Relaxed structures from a DFT study of interstitial H in amorphous In-Ga-Zn oxide (In:Ga:Zn = 3:1:2)

They can include metastable forms and reference structures, such as a clean host or a free molecule. Learned potentials proposed many of the starting structures, and made any amorphous part.

A periodic cell (Ga12HIn36O96Zn24, charge -1), relaxed in HSE06:
169
Lattice="12.8884 0 0 0 12.8884 0 0 0 12.8884" pbc="T T T"
In 10.563 2.017 0.011
O 9.752 10.276 0.093
In 0.664 12.299 0.137
O 9.127 0.278 0.3
Zn 3.567 1.252 0.342
In 9.199 5.023 0.327
O 10.5 6.86 0.331
O 12.629 9.74 0.35
O 4.482 2.936 0.618
In 6.586 3.005 0.576
O 8.678 2.782 0.926
O 0.481 7.152 1.089
O 4.788 10.454 1.078
O 1.957 1.029 1.292
Zn 11.168 10.729 1.29
O 0.279 4.519 1.44
Ga 5.71 12.2 1.386
In 0.375 2.436 1.528
O 7.964 7.604 1.484
In 1.377 9.027 1.523
In 6.372 9.098 1.487
O 5.062 7.329 1.603
O 7.404 11.384 1.61
O 2.026 11.007 1.724
Zn 6.58 6.021 1.762
O 12.301 12.343 1.78
Ga 8.473 1.176 1.874
O 6.626 1.143 1.996
In 11.786 6.105 2.029
O 11.228 2.207 2.154
O 9.858 5.186 2.305
O 6.256 4.166 2.368
Zn 4.38 3.676 2.537
O 3.123 5.087 2.769
O 4.691 12.42 2.899
O 2.802 8.626 3.051
In 3.883 10.507 3.138
O 10.464 10.877 3.112
Zn 11.13 0.426 3.233
Zn 2.717 1.117 3.159
O 11.037 7.66 3.241
O 9.194 0.372 3.33
In 9.06 7.026 3.333
In 0.716 11.686 3.333
O 5.902 9.628 3.405
O 1.165 2.491 3.492
In 3.811 6.849 3.541
In 8.435 11.092 3.475
O 0.244 9.666 3.567
In 1.364 4.653 3.744
In 10.491 3.717 3.756
O 7.136 6.357 3.772
O 4.134 2.224 3.853
O 12.227 5.086 3.903
In 5.773 0.852 3.997
O 8.59 2.994 4.017
O 8.677 9.059 4.237
O 2.407 12.437 4.206
In 7.033 4.226 4.414
In 11.107 9.438 4.416
O 12.434 0.014 4.675
O 1.806 6.64 4.661
In 6.684 8.345 4.784
O 7.238 12.18 4.763
Zn 11.606 6.511 5.049
In 1.569 8.809 4.957
Zn 8.548 1.28 5.131
O 5.139 4.592 5.129
O 9.8 5.836 5.104
O 3.498 10.153 5.23
O 11.379 2.6 5.275
O 4.746 7.409 5.316
In 0.523 2.025 5.45
O 6.614 1.95 5.521
Zn 3.735 3.33 5.593
O 1.845 3.935 5.703
O 12.069 8.154 5.853
O 1.077 10.569 6.234
In 2.909 11.936 6.188
O 7.206 7.225 6.444
O 6.331 9.732 6.443
O 10.793 10.569 6.389
Ga 6.594 11.527 6.375
Zn 4.212 8.895 6.521
O 5.094 12.634 6.476
In 2.106 6.012 6.64
Ga 10.297 1.899 6.678
Zn 8.829 6.188 6.674
In 12.531 12.014 6.654
O 1.485 0.577 6.755
O 7.525 4.62 6.766
In 5.661 5.804 6.755
O 2.216 8.139 6.902
Ga 5.647 1.48 7.029
O 3.982 2.176 7.155
Zn 10.885 8.739 7.306
Zn 9.662 11.876 7.348
O 12.759 2.553 7.458
O 3.818 5.369 7.543
O 11.14 0.433 7.635
O 7.781 11.972 7.702
O 0.527 5.613 7.929
H 0.057 1.764 7.99
O 9.309 7.786 8.045
In 0.999 9.415 8.009
O 9.75 3.039 8.074
In 7.061 8.488 8.057
Ga 7.968 3.523 8.155
O 4.625 9.042 8.447
O 3.018 11.841 8.397
In 2.733 1.206 8.539
O 6.605 2.254 8.454
Ga 0.534 3.906 8.486
O 12.814 11.188 8.676
O 6.172 6.611 8.847
O 12.198 8.515 8.83
O 2.137 3.236 9.213
Zn 3.386 4.753 9.329
Ga 3.724 10.401 9.317
Zn 12.552 6.58 9.389
Zn 4.469 7.341 9.447
O 10.004 11.512 9.389
O 10.772 5.855 9.543
Zn 8.039 11.311 9.543
O 0.792 0.852 9.658
O 7.48 9.505 9.703
In 11.414 0.263 9.771
O 8.119 4.328 9.81
Ga 9.677 7.258 9.801
O 2.073 9.626 9.811
O 2.868 6.533 9.925
O 4.445 1.122 9.963
O 12.388 3.64 9.979
In 10.283 3.857 10.039
Ga 5.686 2.483 10.095
In 11.449 10.205 10.085
Zn 1.243 11.775 10.094
O 4.992 4.185 10.481
In 6.754 5.708 10.729
O 10.117 1.591 10.752
O 4.722 10.717 10.817
Zn 2.075 7.974 10.895
O 10.546 8.55 10.944
In 0.824 2.439 10.989
Zn 6.119 9.309 11.038
Zn 5.382 12.586 11.002
O 8.411 6.963 11.09
O 0.442 6.828 11.231
O 12.241 11.805 11.226
O 7.464 12.152 11.228
Zn 8.334 1.026 11.354
O 5.361 7.503 11.425
O 6.782 2.128 11.519
O 2.219 11.975 11.764
O 10.535 3.975 12.128
Zn 3.842 4.115 12.121
O 1.94 3.572 12.205
In 12.04 7.96 12.389
O 12.619 1.522 12.574
In 8.948 8.331 12.614
O 2.81 8.68 12.646
O 7.261 9.635 12.552
Zn 3.468 10.71 12.553
O 4.922 0.039 12.817
O 7.143 5.065 12.792
In 1.287 5.506 12.789
O 3.297 5.821 12.789
Ga 4.164 7.388 12.845
Ga 8.289 11.367 12.801
